Relaxed structures from a DFT study of gaseous NbMe4; name: tetramethylniobium

They can include metastable forms and fragments. An ion may have rearranged or come apart. Learned potentials proposed many of the starting structures.

The neutral form of NbMe4 (4 C, 12 H and 1 Nb atoms, doublet), relaxed in ωB97X-D3(BJ):
17
pbc="F F F"
Nb 0 0 0
C -0.002 -1.099 1.838
H -0.336 -2.148 1.742
H 0.963 -1.088 2.378
H -0.744 -0.57 2.472
C 1.422 -0.987 -1.262
H 2.459 -0.969 -0.881
H 1.403 -0.4 -2.204
H 1.161 -2.03 -1.516
C -1.947 0.034 -0.891
H -2.736 0.466 -0.249
H -1.991 0.53 -1.878
H -2.193 -1.037 -1.046
C 0.527 2.052 0.315
H -0.132 2.59 1.02
H 1.537 2.006 0.771
H 0.608 2.65 -0.611

The cation of NbMe4 (4 C, 12 H and 1 Nb atoms, charge +1, singlet), relaxed in ωB97X-D3(BJ):
17
pbc="F F F"
Nb 0 0.001 -0.001
C -0.013 -0.995 1.817
H 0.621 -1.899 1.753
H 0.379 -0.336 2.613
H -1.045 -1.298 2.075
C 1.37 -0.899 -1.27
H 1.933 -1.679 -0.726
H 2.08 -0.144 -1.654
H 0.844 -1.365 -2.124
C -1.89 -0.084 -0.848
H -2.333 0.928 -0.895
H -1.823 -0.496 -1.871
H -2.545 -0.736 -0.24
C 0.534 1.98 0.301
H 0.616 2.185 1.384
H 1.507 2.19 -0.18
H -0.234 2.647 -0.133

The anion of NbMe4 (4 C, 12 H and 1 Nb atoms, charge -1, triplet), relaxed in ωB97X-D3(BJ):
17
pbc="F F F"
Nb 0 0 0.001
C -0.063 -1.094 1.951
H -0.371 -2.155 1.831
H 0.924 -1.108 2.464
H -0.782 -0.635 2.663
C 1.473 -0.969 -1.375
H 2.507 -0.961 -0.964
H 1.522 -0.458 -2.361
H 1.225 -2.033 -1.583
C -2.03 -0.056 -0.936
H -2.81 0.395 -0.285
H -2.067 0.495 -1.901
H -2.362 -1.095 -1.153
C 0.619 2.119 0.361
H -0.085 2.66 1.029
H 1.621 2.186 0.838
H 0.678 2.708 -0.58
